Relaxed point defects in SnS (Cmcm)

Each is one defect in a periodic cell, named by the atoms that it adds and removes. Nearby atoms may have rearranged, and its site needn't be the most stable one. Unless it was free, the lattice is the bulk crystal's, which may come from another functional.

Na in place of one Sn atom (NaS24Sn23, charge -1), loosely relaxed in r2SCAN+rVV10:
48
Lattice="0 -11.5654 0 -6.0933 -5.7827 8.126 -6.0933 -5.7827 -8.126" pbc="T T T"
Na -6.294 -15.915 -7.111
S -6.051 -13.169 -7.109
Sn -7.811 -12.965 -5.121
S -6.149 -9.733 -5.124
Sn -5.825 -7.192 -5.092
S -4.102 -4.006 -5.128
S -8.213 -15.508 -5.032
S -8.088 -19.203 -3.051
Sn -6.419 -15.954 -3.08
S -6.052 -13.412 -3.08
S -4.089 -7.592 -3.114
Sn -2.337 -4.416 -3.056
Sn -8.432 -10.194 -3.047
Sn -4.242 -10.161 -2.961
S -2.118 -9.728 -1.064
Sn -9.907 -18.788 -0.996
S -8.14 -15.522 -1.033
Sn -7.837 -12.979 -1.012
Sn -3.783 -12.966 -1.029
S -10.196 -9.785 -0.967
S -6.094 -9.735 -1.011
Sn -5.826 -7.186 -1.021
Sn -1.721 -7.186 -0.968
S -4.114 -3.939 -1.037
S -8.09 -19.201 1.013
Sn -10.509 -16.015 1.013
Sn -6.37 -15.957 1.011
S -10.09 -13.411 1.008
S -6.062 -13.41 1.012
S -2.071 -13.352 1.014
Sn -8.389 -10.192 1.008
Sn -4.262 -10.158 1.01
S -4.031 -7.606 1.013
Sn -2.273 -4.347 1.013
Sn -9.91 -18.793 3.031
Sn -7.831 -12.981 3.05
S -6.09 -9.733 3.039
S -8.143 -15.523 3.061
Sn -3.782 -12.966 3.063
Sn -5.827 -7.183 3.054
S -4.116 -3.938 3.068
Sn -4.242 -10.158 4.985
S -8.087 -19.207 5.076
Sn -6.421 -15.958 5.102
S -6.053 -13.417 5.105
S -4.094 -7.587 5.14
Sn -5.835 -7.196 7.118
S -6.152 -9.738 7.155

Na in place of one Sn atom (NaS24Sn23, charge +1), loosely relaxed in r2SCAN+rVV10:
48
Lattice="0 -11.5654 0 -6.0933 -5.7827 8.126 -6.0933 -5.7827 -8.126" pbc="T T T"
S -5.756 -13.703 -7.436
Na -6.728 -16.363 -7.059
S -6.184 -9.718 -5.052
S -8.235 -15.628 -4.952
Sn -5.796 -7.163 -4.991
S -4.115 -3.923 -5.028
Sn -8.012 -13.152 -4.907
Sn -8.163 -10.149 -3.326
S -4.031 -7.581 -3.095
Sn -2.324 -4.387 -3.068
S -8.068 -19.206 -3.035
Sn -6.392 -15.983 -3.01
S -6.126 -13.431 -3.01
Sn -4.205 -10.168 -2.916
S -2.139 -9.755 -1.157
Sn -1.619 -7.233 -1.071
Sn -9.653 -18.46 -1.047
S -8.168 -15.567 -0.955
Sn -7.872 -12.961 -0.967
Sn -3.807 -12.959 -1.018
S -6.095 -9.716 -1.029
Sn -5.71 -7.174 -0.988
S -4.072 -3.947 -1.029
S -10.756 -20.865 -0.46
S -2.01 -13.333 0.945
Sn -2.218 -4.383 0.934
S -8.066 -19.128 1.047
Sn -6.316 -15.961 1.029
Sn -10.385 -15.881 0.994
S -6.044 -13.395 1.017
S -10.15 -13.346 1.041
Sn -4.393 -10.203 0.984
S -3.995 -7.669 1.041
Sn -8.576 -10.099 1.093
S -8.132 -15.518 3.042
Sn -3.783 -12.983 2.982
S -6.153 -9.736 3.009
Sn -5.829 -7.167 2.995
S -4.002 -3.966 2.983
Sn -9.889 -18.699 3.057
Sn -7.814 -12.951 3.055
Sn -4.313 -10.178 4.931
S -6.04 -13.421 5.026
S -3.998 -7.587 5.027
S -8.082 -19.158 5.059
Sn -6.404 -15.974 5.101
S -6.088 -9.721 7.08
Sn -5.883 -7.212 7.068
